Relaxed structures from a DFT study of CCCH(O)O adsorbed on Mo(321)

They can include metastable forms and reference structures, such as a clean host or a free molecule. Learned potentials proposed many of the starting structures, and made any amorphous part.

A slab (C3HMo66O2), relaxed in rev-vdW-DF2 with the first 30 atoms held:
72
Lattice="9.9571 0 0 -1.9914 11.1768 0 0 0 25" pbc="T T F"
Mo 0 0 6
Mo 7.966 1.863 6
Mo 5.974 3.726 6
Mo 3.983 5.588 6
Mo 1.991 7.451 6
Mo 0 9.314 6
Mo 2.987 0.532 6.841
Mo 0.996 2.395 6.841
Mo 8.961 4.258 6.841
Mo 6.97 6.121 6.841
Mo 4.978 7.983 6.841
Mo 2.987 9.846 6.841
Mo 5.974 1.065 7.683
Mo 3.983 2.927 7.683
Mo 1.991 4.79 7.683
Mo 0 6.653 7.683
Mo 7.966 8.516 7.683
Mo 5.974 10.379 7.683
Mo 8.961 1.597 8.525
Mo 6.97 3.46 8.525
Mo 4.978 5.322 8.525
Mo 2.987 7.185 8.525
Mo 0.996 9.048 8.525
Mo -0.996 10.911 8.525
Mo 3.983 0.266 9.366
Mo 1.991 2.129 9.366
Mo 0 3.992 9.366
Mo 7.966 5.854 9.366
Mo 5.974 7.717 9.366
Mo 3.983 9.58 9.366
Mo 6.972 0.795 10.176
Mo 4.99 2.659 10.198
Mo 3.009 4.53 10.214
Mo 1.013 6.387 10.211
Mo -0.984 8.246 10.223
Mo 6.987 10.101 10.21
Mo 0.049 1.319 11.065
Mo 8.011 3.159 11.078
Mo 6.016 5.017 11.096
Mo 4.021 6.892 11.076
Mo 2.017 8.758 11.068
Mo 0.035 10.639 11.086
Mo 3.054 1.87 11.872
Mo 1.06 3.706 11.891
Mo -0.966 5.548 11.926
Mo 6.999 7.416 11.918
Mo 4.995 9.269 11.9
Mo 3.01 11.169 11.894
Mo 7.969 0.455 12.668
Mo 6 2.372 12.739
Mo 4.005 4.238 12.763
Mo 2.006 6.1 12.765
Mo 0.009 7.974 12.767
Mo 7.992 9.808 12.795
Mo 4.958 6.671 13.512
Mo 2.944 8.534 13.496
Mo 0.977 10.427 13.488
Mo 0.937 1.062 13.57
Mo 8.954 2.96 13.581
Mo 6.937 4.85 13.581
Mo 1.992 3.426 14.203
Mo -0.009 5.312 14.23
Mo 7.942 7.137 14.239
Mo 5.932 9.065 14.245
Mo 3.959 1.59 14.299
Mo 3.929 10.816 14.296
C 9.105 0.811 14.526
O 7.065 2.873 14.63
C 7.793 0.582 14.946
O 5.618 1.297 15.644
C 6.959 1.734 15.565
H 7.308 2.086 16.552

A slab (C3HMo66O2), relaxed in rev-vdW-DF2 with the first 30 atoms held:
72
Lattice="9.9571 0 0 -1.9914 11.1768 0 0 0 25" pbc="T T F"
Mo 0 0 6
Mo 7.966 1.863 6
Mo 5.974 3.726 6
Mo 3.983 5.588 6
Mo 1.991 7.451 6
Mo 0 9.314 6
Mo 2.987 0.532 6.841
Mo 0.996 2.395 6.841
Mo 8.961 4.258 6.841
Mo 6.97 6.121 6.841
Mo 4.978 7.983 6.841
Mo 2.987 9.846 6.841
Mo 5.974 1.065 7.683
Mo 3.983 2.927 7.683
Mo 1.991 4.79 7.683
Mo 0 6.653 7.683
Mo 7.966 8.516 7.683
Mo 5.974 10.379 7.683
Mo 8.961 1.597 8.525
Mo 6.97 3.46 8.525
Mo 4.978 5.322 8.525
Mo 2.987 7.185 8.525
Mo 0.996 9.048 8.525
Mo -0.996 10.911 8.525
Mo 3.983 0.266 9.366
Mo 1.991 2.129 9.366
Mo 0 3.992 9.366
Mo 7.966 5.854 9.366
Mo 5.974 7.717 9.366
Mo 3.983 9.58 9.366
Mo 6.987 0.799 10.211
Mo 4.99 2.658 10.223
Mo 3.005 4.513 10.21
Mo 0.998 6.384 10.176
Mo -0.985 8.248 10.198
Mo 6.991 10.118 10.214
Mo 0.039 1.303 11.076
Mo 7.992 3.17 11.068
Mo 6.009 5.051 11.086
Mo 4.031 6.907 11.065
Mo 2.036 8.748 11.078
Mo 0.041 10.605 11.096
Mo 3.016 1.827 11.918
Mo 1.012 3.681 11.9
Mo -0.973 5.581 11.894
Mo 7.036 7.459 11.872
Mo 5.043 9.294 11.891
Mo 3.017 11.136 11.926
Mo 1.995 6.043 12.668
Mo 0.025 7.96 12.738
Mo 7.981 0.512 12.765
Mo 5.983 2.386 12.767
Mo 4.009 4.22 12.795
Mo 7.988 9.826 12.763
Mo 0.975 1.083 13.512
Mo 8.919 2.946 13.496
Mo 6.951 4.839 13.489
Mo 4.92 6.651 13.57
Mo 2.98 8.548 13.581
Mo 0.962 10.44 13.582
Mo 3.959 1.55 14.239
Mo 1.949 3.476 14.245
Mo 5.976 9.015 14.203
Mo 3.974 10.899 14.23
Mo -0.053 5.228 14.297
Mo 7.943 7.179 14.299
C 3.132 6.402 14.527
O 1.091 8.461 14.63
C 1.82 6.172 14.946
O -0.356 6.885 15.644
C 0.985 7.323 15.565
H 1.334 7.676 16.552

A slab (C3HMo66O2), relaxed in rev-vdW-DF2 with the first 30 atoms held:
72
Lattice="9.9571 0 0 -1.9914 11.1768 0 0 0 25" pbc="T T F"
Mo 0 0 6
Mo 7.966 1.863 6
Mo 5.974 3.726 6
Mo 3.983 5.588 6
Mo 1.991 7.451 6
Mo 0 9.314 6
Mo 2.987 0.532 6.841
Mo 0.996 2.395 6.841
Mo 8.961 4.258 6.841
Mo 6.97 6.121 6.841
Mo 4.978 7.983 6.841
Mo 2.987 9.846 6.841
Mo 5.974 1.065 7.683
Mo 3.983 2.927 7.683
Mo 1.991 4.79 7.683
Mo 0 6.653 7.683
Mo 7.966 8.516 7.683
Mo 5.974 10.379 7.683
Mo 8.961 1.597 8.525
Mo 6.97 3.46 8.525
Mo 4.978 5.322 8.525
Mo 2.987 7.185 8.525
Mo 0.996 9.048 8.525
Mo -0.996 10.911 8.525
Mo 3.983 0.266 9.366
Mo 1.991 2.129 9.366
Mo 0 3.992 9.366
Mo 7.966 5.854 9.366
Mo 5.974 7.717 9.366
Mo 3.983 9.58 9.366
Mo 6.982 0.793 10.2
Mo 4.991 2.663 10.235
Mo 3.005 4.516 10.207
Mo 1.024 6.38 10.221
Mo -0.978 8.245 10.202
Mo 6.977 10.109 10.209
Mo 0.023 1.309 11.05
Mo 7.999 3.18 11.079
Mo 6.025 5.046 11.074
Mo 4.019 6.881 11.094
Mo 2.041 8.756 11.081
Mo 0.029 10.606 11.056
Mo 2.974 1.824 11.859
Mo 1.026 3.713 11.885
Mo -0.925 5.583 11.884
Mo 7.007 7.427 11.919
Mo 5.002 9.315 11.928
Mo 3.022 11.158 11.912
Mo 7.971 9.833 12.742
Mo 7.964 0.534 12.766
Mo 6.004 2.38 12.752
Mo 3.967 4.208 12.806
Mo 2.007 6.095 12.781
Mo 0.015 7.951 12.758
Mo 0.95 1.094 13.455
Mo 9.005 2.927 13.473
Mo 6.979 4.804 13.534
Mo 2.975 8.572 13.51
Mo 0.935 10.353 13.492
Mo 4.952 6.744 13.596
Mo 3.779 1.391 14.248
Mo 0.011 5.282 14.207
Mo 7.984 7.192 14.215
Mo 5.96 9.092 14.239
Mo 3.976 11.033 14.311
Mo 2.008 3.429 14.368
C 5.084 4.955 14.527
C 5.391 3.586 14.62
O 5.292 1.386 15.735
O 3.457 2.79 15.803
C 4.951 2.768 15.842
H 5.277 3.172 16.815

A slab (C3HMo66O2), relaxed in rev-vdW-DF2 with the first 30 atoms held:
72
Lattice="9.9571 0 0 -1.9914 11.1768 0 0 0 25" pbc="T T F"
Mo 0 0 6
Mo 7.966 1.863 6
Mo 5.974 3.726 6
Mo 3.983 5.588 6
Mo 1.991 7.451 6
Mo 0 9.314 6
Mo 2.987 0.532 6.841
Mo 0.996 2.395 6.841
Mo 8.961 4.258 6.841
Mo 6.97 6.121 6.841
Mo 4.978 7.983 6.841
Mo 2.987 9.846 6.841
Mo 5.974 1.065 7.683
Mo 3.983 2.927 7.683
Mo 1.991 4.79 7.683
Mo 0 6.653 7.683
Mo 7.966 8.516 7.683
Mo 5.974 10.379 7.683
Mo 8.961 1.597 8.525
Mo 6.97 3.46 8.525
Mo 4.978 5.322 8.525
Mo 2.987 7.185 8.525
Mo 0.996 9.048 8.525
Mo -0.996 10.911 8.525
Mo 3.983 0.266 9.366
Mo 1.991 2.129 9.366
Mo 0 3.992 9.366
Mo 7.966 5.854 9.366
Mo 5.974 7.717 9.366
Mo 3.983 9.58 9.366
Mo 6.988 0.787 10.213
Mo 4.992 2.648 10.201
Mo 3.002 4.524 10.198
Mo 1.009 6.383 10.208
Mo -0.977 8.253 10.219
Mo 6.993 10.102 10.216
Mo 4.013 6.898 11.048
Mo 0.04 1.307 11.088
Mo 8.004 3.176 11.07
Mo 6.017 5.022 11.073
Mo 2.027 8.762 11.069
Mo 0.046 10.644 11.112
Mo 3.039 1.861 11.88
Mo 1.053 3.688 11.9
Mo -0.958 5.584 11.906
Mo 7.007 7.396 11.905
Mo 5.016 9.27 11.882
Mo 3.021 11.163 11.935
Mo 6.013 2.408 12.708
Mo 3.972 4.255 12.71
Mo 7.988 0.478 12.8
Mo 2.005 6.108 12.754
Mo 0.028 7.987 12.766
Mo 7.985 9.787 12.781
Mo 8.966 3.072 13.502
Mo 4.926 6.666 13.473
Mo 2.962 8.521 13.493
Mo 0.999 10.419 13.5
Mo 0.955 1.05 13.62
Mo 6.862 4.794 13.606
Mo 2.031 3.446 14.216
Mo -0.016 5.356 14.231
Mo 7.937 7.1 14.221
Mo 5.928 8.963 14.227
Mo 4.011 1.755 14.292
Mo 4.026 10.791 14.268
C 9.172 1.212 14.683
C 7.854 1.573 14.74
O 5.994 3.079 14.802
C 6.678 2.05 15.567
O 5.664 1.047 15.719
H 6.957 2.452 16.556

A slab (C3HMo66O2), relaxed in rev-vdW-DF2 with the first 30 atoms held:
72
Lattice="9.9571 0 0 -1.9914 11.1768 0 0 0 25" pbc="T T F"
Mo 0 0 6
Mo 7.966 1.863 6
Mo 5.974 3.726 6
Mo 3.983 5.588 6
Mo 1.991 7.451 6
Mo 0 9.314 6
Mo 2.987 0.532 6.841
Mo 0.996 2.395 6.841
Mo 8.961 4.258 6.841
Mo 6.97 6.121 6.841
Mo 4.978 7.983 6.841
Mo 2.987 9.846 6.841
Mo 5.974 1.065 7.683
Mo 3.983 2.927 7.683
Mo 1.991 4.79 7.683
Mo 0 6.653 7.683
Mo 7.966 8.516 7.683
Mo 5.974 10.379 7.683
Mo 8.961 1.597 8.525
Mo 6.97 3.46 8.525
Mo 4.978 5.322 8.525
Mo 2.987 7.185 8.525
Mo 0.996 9.048 8.525
Mo -0.996 10.911 8.525
Mo 3.983 0.266 9.366
Mo 1.991 2.129 9.366
Mo 0 3.992 9.366
Mo 7.966 5.854 9.366
Mo 5.974 7.717 9.366
Mo 3.983 9.58 9.366
Mo 6.987 0.803 10.217
Mo 5.004 2.637 10.204
Mo 2.987 4.528 10.184
Mo 1.007 6.378 10.21
Mo -0.979 8.244 10.214
Mo 6.989 10.109 10.208
Mo 0.039 1.31 11.068
Mo 8.002 3.183 11.102
Mo 6.034 5.034 11.085
Mo 4.018 6.892 11.061
Mo 2.018 8.748 11.064
Mo 0.03 10.61 11.065
Mo 2.998 1.812 11.909
Mo 1.039 3.729 11.918
Mo -0.959 5.578 11.927
Mo 7.006 7.437 11.898
Mo 5.022 9.316 11.888
Mo 3.027 11.149 11.889
Mo 4.037 4.152 12.59
Mo 7.99 0.532 12.774
Mo 6.057 2.34 12.846
Mo 2.02 6.109 12.834
Mo 0.022 7.963 12.775
Mo 7.985 9.847 12.756
Mo 0.992 1.068 13.481
Mo 9.036 2.943 13.483
Mo 4.928 6.776 13.542
Mo 2.957 8.623 13.489
Mo 0.939 10.36 13.508
Mo 6.856 4.814 13.634
Mo 3.977 1.457 14.233
Mo 7.921 7.172 14.216
Mo 5.955 9.042 14.224
Mo 2.065 3.547 14.345
Mo -0.073 5.294 14.262
C 3.328 5.347 14.305
Mo 3.936 10.852 14.257
C 4.66 4.948 14.597
O 6.157 3.197 14.931
C 5.006 3.829 15.525
O 3.856 2.954 15.62
H 5.278 4.133 16.551
